Relaxed structures from a DFT study of Si substituting for Ru at the coincidence interface of RuAl(110) with Si-terminated 3C-SiC(111)

They can include metastable forms and reference structures, such as a clean host or a free molecule. Learned potentials proposed many of the starting structures, and made any amorphous part.

A periodic cell (Al78C80Ru77Si81), relaxed in r2SCAN with the first 66 atoms held:
316
Lattice="-8.9482 8.4365 0 -5.9655 -12.6547 0 -0.5415 -0.1772 22.9711" pbc="T T T"
Si -8.289 -10.577 20.204
Si -5.266 -9.76 20.234
Si -10.53 -8.459 20.198
Si -4.512 -6.818 20.2
Si -12.781 -6.377 20.186
Si -9.772 -5.571 20.23
Si -6.78 -4.674 20.187
Si -14.988 -4.277 20.176
Si -3.815 -3.89 20.176
Si -11.979 -3.455 20.225
Si -9.026 -2.583 20.207
Si -6.049 -1.75 20.206
Si -3.044 -0.958 20.249
Si -11.249 -0.465 20.199
Si -8.294 0.38 20.213
Si -5.274 1.254 20.211
Si -10.504 2.497 20.154
Si -7.533 3.328 20.23
Si -9.776 5.386 20.202
Si -7.515 -7.658 20.253
C -7.003 -9.369 20.807
C -9.242 -7.257 20.842
C -3.278 -5.556 20.793
C -11.516 -5.171 20.834
C -8.513 -4.281 20.769
C -5.529 -3.414 20.829
C -2.553 -2.675 20.818
C -10.742 -2.168 20.755
C -12.961 -0.067 20.777
C -10.011 0.809 20.804
C -7.011 1.589 20.839
C -9.258 3.713 20.79
C -6.299 4.602 20.774
C -8.579 6.693 20.828
C -6.235 -6.356 20.936
C -13.73 -3.068 20.883
C -7.768 -1.312 20.882
C -4.812 -0.457 20.858
C -1.851 0.372 20.894
C -4.04 2.533 20.858
Ru -6.372 -0.106 22.499
Ru -6.388 -4.475 22.636
Ru -15.377 -4.432 22.608
Ru -3.488 -0.151 22.619
Ru -9.481 -8.559 22.699
Ru -6.478 -8.618 22.744
Ru -3.326 -4.41 22.695
Ru -9.369 -4.341 22.678
Ru -9.439 -0.077 22.74
Al -11.008 1.851 22.734
Al -10.937 -6.439 22.801
Ru -12.351 -4.352 22.76
Al -4.968 -2.362 22.795
Al -2.024 -2.256 22.817
Al -10.909 -2.214 22.808
Al -7.884 -2.237 22.832
Al -7.847 1.945 22.787
Ru -6.439 4.141 22.818
Al -7.944 6.161 22.79
Al -7.885 -10.7 22.891
Al -7.975 -6.51 22.857
Al -4.991 -6.472 22.894
Al -13.923 -2.303 22.874
Ru -12.575 -0.149 22.872
Al -4.851 2.02 22.853
Ru -9.382 3.953 22.886
Al -7.363 -4.182 1.835
Al -4.384 -4.196 1.839
Ru -5.876 -2.081 1.837
Ru -8.897 2.178 1.826
Ru -8.883 6.331 1.836
Ru -5.9 -10.543 1.913
Al -10.31 -8.408 1.9
Al -7.413 -8.407 1.858
Ru -11.856 -6.3 1.897
Ru -8.891 -6.267 1.892
Ru -5.912 -6.298 1.935
Al -13.353 -4.199 1.904
Al -10.393 -4.171 1.913
Ru -11.864 -2.061 1.887
Ru -8.863 -2.089 1.863
Ru -2.927 -2.054 1.867
Al -10.323 0.019 1.904
Al -7.369 0.028 1.862
Al -4.416 0.023 1.858
Al -1.396 0.008 1.893
Ru -11.858 2.112 1.903
Ru -5.875 2.13 1.857
Ru -2.892 2.099 1.91
Al -4.453 -8.417 1.963
Al -10.446 4.262 1.952
Al -7.368 4.253 1.966
Ru -5.903 4.237 3.946
Ru -8.857 -8.42 3.991
Ru -5.877 -8.421 3.971
Al -10.359 -6.307 4.02
Al -7.391 -6.303 4.033
Al -4.388 -6.301 4.04
Ru -14.841 -4.198 3.998
Ru -11.859 -4.198 3.998
Ru -8.862 -4.197 3.982
Ru -5.881 -4.187 3.967
Ru -2.93 -4.188 4.002
Al -13.336 -2.088 4.033
Al -10.366 -2.08 3.998
Al -7.373 -2.077 3.985
Al -4.389 -2.07 4
Al -1.419 -2.08 3.999
Ru -11.844 0.035 4.013
Ru -8.867 0.039 3.978
Ru -5.885 0.029 3.966
Ru -2.9 0.037 4.008
Al -10.358 2.142 4.014
Al -7.403 2.136 3.99
Al -4.392 2.132 4.027
Ru -8.893 4.245 4.001
Al -7.401 6.35 4
Al -7.373 -10.529 4.057
Al -10.465 -8.409 5.946
Al -7.258 -8.417 5.973
Al -4.391 -8.399 6.104
Ru -11.868 -6.295 6.11
Al -13.354 -4.188 6.096
Al -10.344 -4.205 6.066
Al -7.382 -4.206 6.065
Al -4.379 -4.19 6.108
Ru -11.841 -2.069 6.147
Ru -8.882 -2.083 6.093
Ru -5.873 -2.091 6.098
Ru -2.881 -2.078 6.145
Al -10.361 0.039 6.106
Al -7.386 0.03 6.075
Al -4.383 0.034 6.082
Al -1.41 0.042 6.12
Ru -5.901 2.135 6.11
Ru -8.883 2.156 6.146
Al -7.383 4.248 6.069
Al -10.365 4.251 6.12
Ru -8.881 6.349 6.145
Ru -5.864 -10.514 6.167
Ru -8.858 -6.42 6.213
Ru -5.881 -6.299 6.152
Ru -11.837 2.155 6.151
Ru -2.897 2.24 6.263
Si -8.851 -8.45 7.971
Al -7.407 -2.086 8.134
Al -7.271 -10.635 8.245
Ru -5.972 -8.369 8.243
Al -10.398 -6.219 8.191
Ru -14.809 -4.262 8.245
Ru -11.838 -4.161 8.171
Ru -8.87 -4.209 8.161
Ru -5.886 -4.194 8.188
Al -4.354 -2.113 8.236
Al -10.365 -2.034 8.242
Ru -5.878 -0.03 8.158
Ru -11.883 0.099 8.246
Ru -8.873 0.061 8.202
Al -4.507 2.026 8.193
Al -7.357 2.136 8.248
Ru -8.821 4.271 8.243
Ru -5.812 4.262 8.162
Al -4.405 -6.281 8.289
Al -7.327 -6.226 8.284
Ru -2.871 -4.181 8.275
Al -13.311 -2.058 8.282
Al -1.396 -2.097 8.335
Ru -2.906 -0.016 8.252
Al -10.346 2.159 8.318
Al -7.346 6.362 8.284
Al -10.353 -8.445 10.158
Al -7.465 -4.16 10.178
Al -4.482 -4.188 10.157
Al -13.219 -4.124 10.197
Al -10.305 -4.076 10.189
Al -10.388 0.087 10.232
Al -7.282 0.059 10.197
Ru -2.872 2.151 10.243
Al -10.237 4.216 10.227
Al -7.317 4.27 10.205
Al -7.364 -8.509 10.258
Al -4.424 -8.431 10.273
Ru -5.948 -2.08 10.253
Ru -8.816 -2.042 10.308
Al -4.422 -0.045 10.28
Al -1.448 0.028 10.256
Ru -5.854 -10.546 10.364
Ru -11.761 -6.316 10.369
Ru -8.984 -6.308 10.387
Ru -5.772 2.129 10.364
Ru -11.795 -2.043 10.457
Ru -8.775 2.089 10.536
Ru -11.965 2.216 10.637
Ru -6.07 -6.281 10.774
Ru -2.874 -2.28 10.85
Ru -8.783 6.527 10.785
Si -10.41 2.403 12.53
Si -8.348 -10.529 12.569
Si -5.379 -9.767 12.586
Si -4.52 -6.827 12.599
Si -12.754 -6.395 12.563
Si -9.769 -5.532 12.578
Si -15.02 -4.191 12.623
Si -3.862 -3.781 12.648
Si -12.011 -3.295 12.614
Si -9.058 -2.546 12.625
Si -6.083 -1.656 12.574
Si -11.331 -0.586 12.633
Si -5.38 1.325 12.633
Si -7.624 3.241 12.618
Si -10.61 -8.509 12.686
Si -7.609 -7.576 12.667
Si -6.796 -4.635 12.67
Si -3.135 -0.781 12.706
Si -8.351 0.475 12.658
Si -9.819 5.431 12.665
C -3.291 -5.51 13.13
C -6.297 -6.354 13.205
C -11.524 -5.068 13.186
C -2.597 -2.523 13.213
C -8.541 6.721 13.176
C -7.094 -9.279 13.276
C -9.341 -7.22 13.291
C -8.54 -4.255 13.271
C -5.567 -3.373 13.284
C -13.765 -2.987 13.308
C -7.807 -1.257 13.268
C -4.856 -0.391 13.291
C -13.055 -0.075 13.271
C -1.843 0.431 13.272
C -10.093 0.738 13.309
C -9.331 3.757 13.299
C -6.376 4.572 13.273
C -10.744 -2.175 13.406
C -7.083 1.643 13.395
C -4.088 2.504 13.352
Si -3.308 -5.541 15.103
Si -11.528 -5.096 15.123
Si -8.55 6.704 15.134
Si -7.074 -9.3 15.165
Si -9.306 -7.215 15.185
Si -6.296 -6.373 15.156
Si -8.546 -4.254 15.163
Si -5.569 -3.396 15.164
Si -13.772 -2.988 15.175
Si -2.605 -2.55 15.16
Si -10.771 -2.158 15.231
Si -7.807 -1.282 15.165
Si -4.838 -0.42 15.176
Si -13.034 -0.059 15.158
Si -1.842 0.411 15.167
Si -10.055 0.775 15.178
Si -7.067 1.653 15.227
Si -4.077 2.503 15.21
Si -9.313 3.751 15.169
Si -6.336 4.589 15.163
C -5.045 -5.109 15.735
C -11.053 4.183 15.749
C -6.559 -10.996 15.794
C -8.79 -8.891 15.83
C -5.81 -8.057 15.791
C -11.047 -6.788 15.773
C -8.033 -5.954 15.776
C -13.273 -4.695 15.759
C -10.277 -3.864 15.815
C -7.296 -2.988 15.788
C -4.322 -2.13 15.781
C -12.521 -1.739 15.813
C -1.339 -1.305 15.756
C -9.527 -0.892 15.831
C -6.557 -0.039 15.834
C -3.567 0.805 15.822
C -11.79 1.217 15.767
C -8.816 2.061 15.805
C -5.815 2.918 15.827
C -8.066 5.017 15.778
Si -6.551 -10.999 17.683
Si -8.783 -8.888 17.712
Si -5.797 -8.067 17.697
Si -11.036 -6.794 17.675
Si -8.03 -5.96 17.687
Si -5.047 -5.118 17.651
Si -13.264 -4.692 17.665
Si -10.274 -3.857 17.704
Si -7.292 -2.994 17.679
Si -4.316 -2.15 17.683
Si -12.51 -1.737 17.695
Si -1.335 -1.319 17.677
Si -9.525 -0.887 17.697
Si -6.549 -0.035 17.71
Si -3.564 0.803 17.706
Si -11.775 1.21 17.665
Si -8.791 2.057 17.685
Si -5.803 2.922 17.698
Si -11.039 4.17 17.659
Si -8.052 5.005 17.679
C -8.28 -10.594 18.323
C -5.29 -9.768 18.32
C -10.52 -8.472 18.303
C -7.515 -7.633 18.34
C -4.554 -6.798 18.3
C -12.779 -6.379 18.292
C -9.772 -5.552 18.319
C -6.774 -4.697 18.286
C -15.009 -4.265 18.288
C -3.819 -3.848 18.276
C -12.019 -3.443 18.312
C -9.012 -2.584 18.313
C -6.042 -1.733 18.319
C -3.067 -0.899 18.335
C -11.259 -0.471 18.291
C -8.281 0.37 18.324
C -5.29 1.23 18.327
C -10.53 2.476 18.272
C -7.539 3.31 18.314
C -9.785 5.424 18.288

A periodic cell (Al78C80Ru77Si81), relaxed in r2SCAN with the first 66 atoms held:
316
Lattice="-8.9482 8.4365 0 -5.9655 -12.6547 0 -0.5415 -0.1772 22.9711" pbc="T T T"
Si -8.289 -10.577 20.204
Si -5.266 -9.76 20.234
Si -10.53 -8.459 20.198
Si -4.512 -6.818 20.2
Si -12.781 -6.377 20.186
Si -9.772 -5.571 20.23
Si -6.78 -4.674 20.187
Si -14.988 -4.277 20.176
Si -3.815 -3.89 20.176
Si -11.979 -3.455 20.225
Si -9.026 -2.583 20.207
Si -6.049 -1.75 20.206
Si -3.044 -0.958 20.249
Si -11.249 -0.465 20.199
Si -8.294 0.38 20.213
Si -5.274 1.254 20.211
Si -10.504 2.497 20.154
Si -7.533 3.328 20.23
Si -9.776 5.386 20.202
Si -7.515 -7.658 20.253
C -7.003 -9.369 20.807
C -9.242 -7.257 20.842
C -3.278 -5.556 20.793
C -11.516 -5.171 20.834
C -8.513 -4.281 20.769
C -5.529 -3.414 20.829
C -2.553 -2.675 20.818
C -10.742 -2.168 20.755
C -12.961 -0.067 20.777
C -10.011 0.809 20.804
C -7.011 1.589 20.839
C -9.258 3.713 20.79
C -6.299 4.602 20.774
C -8.579 6.693 20.828
C -6.235 -6.356 20.936
C -13.73 -3.068 20.883
C -7.768 -1.312 20.882
C -4.812 -0.457 20.858
C -1.851 0.372 20.894
C -4.04 2.533 20.858
Ru -6.372 -0.106 22.499
Ru -6.388 -4.475 22.636
Ru -15.377 -4.432 22.608
Ru -3.488 -0.151 22.619
Ru -9.481 -8.559 22.699
Ru -6.478 -8.618 22.744
Ru -3.326 -4.41 22.695
Ru -9.369 -4.341 22.678
Ru -9.439 -0.077 22.74
Al -11.008 1.851 22.734
Al -10.937 -6.439 22.801
Ru -12.351 -4.352 22.76
Al -4.968 -2.362 22.795
Al -2.024 -2.256 22.817
Al -10.909 -2.214 22.808
Al -7.884 -2.237 22.832
Al -7.847 1.945 22.787
Ru -6.439 4.141 22.818
Al -7.944 6.161 22.79
Al -7.885 -10.7 22.891
Al -7.975 -6.51 22.857
Al -4.991 -6.472 22.894
Al -13.923 -2.303 22.874
Ru -12.575 -0.149 22.872
Al -4.851 2.02 22.853
Ru -9.382 3.953 22.886
Al -7.373 -4.154 1.829
Al -4.393 -4.174 1.839
Ru -5.886 -2.051 1.827
Al -4.428 0.053 1.849
Ru -8.906 2.219 1.818
Ru -8.89 6.358 1.832
Ru -5.909 -10.51 1.911
Al -10.328 -8.376 1.902
Al -7.418 -8.379 1.862
Ru -11.864 -6.267 1.894
Ru -5.921 -6.27 1.93
Ru -8.9 -6.237 1.887
Al -13.366 -4.17 1.904
Al -10.411 -4.139 1.91
Ru -8.879 -2.054 1.851
Ru -11.878 -2.026 1.887
Ru -2.938 -2.027 1.854
Al -1.402 0.034 1.887
Al -10.341 0.053 1.9
Al -7.383 0.06 1.854
Ru -11.869 2.14 1.904
Ru -2.899 2.134 1.906
Ru -5.887 2.166 1.854
Al -4.478 -8.384 1.986
Al -10.46 4.293 1.958
Al -7.358 4.29 1.99
Al -7.419 -2.009 3.948
Al -7.385 -10.471 4.042
Ru -8.876 -8.352 3.983
Ru -5.931 -8.358 4.019
Al -10.385 -6.237 4
Al -7.401 -6.233 4.016
Al -4.416 -6.243 4.042
Ru -14.859 -4.139 3.999
Ru -11.886 -4.127 4.001
Ru -8.89 -4.122 3.964
Ru -5.903 -4.123 3.957
Ru -2.953 -4.132 4.007
Al -13.364 -2.016 4.033
Al -10.391 -2.008 3.99
Al -4.412 -2.012 3.975
Al -1.43 -2.028 3.98
Ru -11.872 0.102 4.019
Ru -8.895 0.115 3.966
Ru -5.914 0.095 3.951
Ru -2.918 0.084 3.981
Al -10.389 2.209 4.02
Al -7.423 2.208 3.988
Al -4.421 2.193 4.002
Ru -8.912 4.306 4.009
Ru -5.895 4.304 3.996
Al -7.41 6.407 3.982
Al -7.416 -4.099 6.048
Ru -5.959 -1.99 6.025
Al -10.393 -8.319 6.067
Al -7.385 -8.329 6.1
Al -4.424 -8.306 6.116
Ru -11.894 -6.198 6.094
Ru -8.888 -6.207 6.09
Al -13.379 -4.092 6.108
Al -10.38 -4.09 6.063
Al -4.425 -4.094 6.106
Ru -11.872 -1.968 6.147
Ru -8.92 -1.973 6.088
Ru -2.914 -2.001 6.096
Al -10.393 0.143 6.097
Al -7.433 0.142 6.058
Al -4.417 0.112 6.054
Al -1.441 0.114 6.125
Ru -5.933 2.237 6.095
Ru -2.941 2.205 6.112
Al -7.421 4.339 6.088
Al -10.409 4.35 6.144
Ru -8.884 6.442 6.117
Ru -5.896 -10.436 6.16
Ru -5.909 -6.204 6.152
Ru -11.88 2.256 6.188
Ru -8.925 2.261 6.152
Al -4.523 -1.983 7.988
Ru -8.899 -8.299 8.131
Ru -8.892 -4.075 8.146
Al -7.444 -1.945 8.125
Ru -5.923 0.165 8.12
Al -7.426 -10.43 8.184
Ru -5.894 -8.254 8.248
Al -10.378 -6.181 8.151
Al -7.426 -6.202 8.248
Ru -11.856 -4.069 8.176
Ru -5.955 -4.11 8.186
Al -1.392 -1.949 8.208
Ru -8.924 0.191 8.194
Al -7.405 2.29 8.24
Al -4.468 2.271 8.183
Ru -5.943 4.397 8.165
Al -4.423 -6.146 8.332
Ru -14.853 -4.108 8.255
Al -13.32 -1.946 8.277
Al -10.382 -1.931 8.257
Ru -2.977 0.035 8.294
Ru -11.886 0.217 8.264
Ru -8.911 4.404 8.278
Al -7.401 6.498 8.276
Ru -2.963 -3.986 8.367
Al -10.413 2.327 8.35
Al -10.386 -8.295 10.107
Al -7.468 -8.338 10.147
Al -4.66 -4.051 10.231
Al -13.274 -3.99 10.206
Al -10.307 -3.964 10.196
Al -7.478 -4.043 10.207
Ru -5.875 -1.892 10.17
Si -3.279 -1.753 10.203
Al -10.404 0.193 10.247
Al -7.351 0.198 10.164
Al -4.586 0.35 10.236
Al -7.38 4.443 10.218
Ru -5.89 -10.367 10.319
Al -4.415 -8.294 10.287
Ru -9.037 -6.154 10.327
Ru -8.825 -1.923 10.333
Al -1.427 0.209 10.251
Ru -2.899 2.25 10.288
Al -10.304 4.443 10.282
Ru -11.816 -6.166 10.364
Ru -11.816 -1.932 10.464
Ru -8.844 2.203 10.509
Ru -5.905 2.362 10.456
Ru -3.078 -5.827 10.849
Ru -8.806 6.607 10.827
Ru -6.107 -6.265 10.869
Si -6.041 -1.747 12.535
Si -8.331 -10.62 12.586
Si -5.347 -9.821 12.58
Si -12.716 -6.442 12.572
Si -9.744 -5.563 12.562
Si -15.009 -4.275 12.645
Si -11.991 -3.34 12.614
Si -9.031 -2.587 12.632
Si -3.075 -0.955 12.626
Si -11.312 -0.639 12.633
Si -10.368 2.37 12.57
Si -7.531 3.195 12.604
Si -10.566 -8.604 12.654
Si -7.585 -7.663 12.662
Si -4.522 -6.89 12.666
Si -6.792 -4.698 12.701
Si -3.788 -3.943 12.693
Si -8.314 0.374 12.671
Si -5.343 1.273 12.65
Si -9.799 5.364 12.698
C -6.292 -6.423 13.223
C -3.256 -5.635 13.22
C -11.499 -5.108 13.188
C -4.798 -0.481 13.232
C -8.511 6.648 13.187
C -7.069 -9.36 13.277
C -9.315 -7.278 13.262
C -8.524 -4.293 13.289
C -5.524 -3.459 13.272
C -13.753 -3.049 13.29
C -2.576 -2.645 13.285
C -7.759 -1.336 13.275
C -13.034 -0.137 13.284
C -1.832 0.325 13.258
C -10.057 0.684 13.294
C -9.258 3.694 13.305
C -6.318 4.529 13.276
C -10.723 -2.22 13.406
C -7.057 1.569 13.386
C -4.059 2.433 13.377
Si -3.278 -5.602 15.146
Si -11.509 -5.133 15.123
Si -4.799 -0.484 15.145
Si -8.531 6.66 15.146
Si -7.056 -9.354 15.165
Si -9.289 -7.258 15.166
Si -6.284 -6.416 15.171
Si -8.528 -4.29 15.172
Si -5.536 -3.448 15.163
Si -13.758 -3.034 15.168
Si -2.576 -2.621 15.174
Si -10.752 -2.199 15.232
Si -7.773 -1.335 15.169
Si -13.016 -0.104 15.171
Si -1.83 0.344 15.16
Si -10.03 0.729 15.177
Si -7.042 1.6 15.225
Si -4.055 2.454 15.221
Si -9.273 3.699 15.179
Si -6.304 4.553 15.162
C -5.024 -5.158 15.747
C -6.547 -11.048 15.787
C -8.772 -8.93 15.828
C -5.796 -8.102 15.795
C -11.023 -6.822 15.771
C -8.021 -5.994 15.776
C -13.255 -4.734 15.761
C -10.261 -3.9 15.821
C -7.267 -3.035 15.792
C -4.299 -2.181 15.79
C -12.507 -1.784 15.811
C -1.318 -1.356 15.773
C -9.499 -0.936 15.826
C -6.52 -0.088 15.822
C -3.549 0.753 15.819
C -11.764 1.159 15.785
C -8.788 2.01 15.809
C -5.797 2.877 15.825
C -11.016 4.119 15.776
C -8.037 4.977 15.783
Si -6.543 -11.028 17.679
Si -8.772 -8.911 17.709
Si -5.787 -8.093 17.7
Si -11.022 -6.816 17.673
Si -8.022 -5.984 17.687
Si -5.035 -5.144 17.658
Si -13.254 -4.715 17.666
Si -10.264 -3.88 17.706
Si -7.275 -3.02 17.682
Si -4.304 -2.177 17.683
Si -12.5 -1.765 17.696
Si -1.322 -1.346 17.682
Si -9.509 -0.913 17.695
Si -6.529 -0.064 17.703
Si -3.552 0.773 17.703
Si -11.758 1.177 17.676
Si -8.776 2.027 17.689
Si -5.793 2.897 17.697
Si -11.019 4.136 17.669
Si -8.037 4.981 17.682
C -8.272 -10.617 18.321
C -5.282 -9.793 18.319
C -10.511 -8.493 18.302
C -7.506 -7.655 18.341
C -4.543 -6.823 18.303
C -12.767 -6.399 18.293
C -9.762 -5.572 18.322
C -6.765 -4.721 18.289
C -14.999 -4.287 18.292
C -3.806 -3.872 18.279
C -12.01 -3.465 18.314
C -8.999 -2.606 18.313
C -6.03 -1.756 18.323
C -3.057 -0.923 18.339
C -11.246 -0.501 18.294
C -8.264 0.344 18.322
C -5.278 1.208 18.327
C -10.515 2.446 18.28
C -7.528 3.288 18.316
C -9.772 5.4 18.295
